Relaxed surfaces of Ba3GeO4 (R3m)

Miller indices refer to the conventional cell with roughly a = 7.7 Å, c = 9.4 Å. A slab's termination, or an adsorbate's site, needn't be the most stable one. Unless it was free, the lattice is the bulk crystal's, which may come from another functional.

A (11-20) slab (6 Ba, 2 Ge and 8 O atoms), relaxed in RPBE:
16
Lattice="5.5153 0 0 -0.1835 7.7325 0 0 0 23.6623" pbc="T T F"
Ba -0.094 5.503 8.268
O 2.707 5.549 8.483
Ge 2.756 4.214 9.886
O -0.09 7.389 9.947
Ba 2.617 7.668 9.972
O 4.632 4.042 10.092
O 2.477 5.382 11.394
Ba 0.004 2.018 11.488
Ba -0.088 5.884 12.175
O 2.569 1.516 12.268
O 4.723 0.176 13.57
O 0.002 3.522 13.715
Ba 2.709 3.802 13.691
Ge 2.847 0.347 13.776
O 2.799 1.683 15.179
Ba -0.003 1.637 15.394
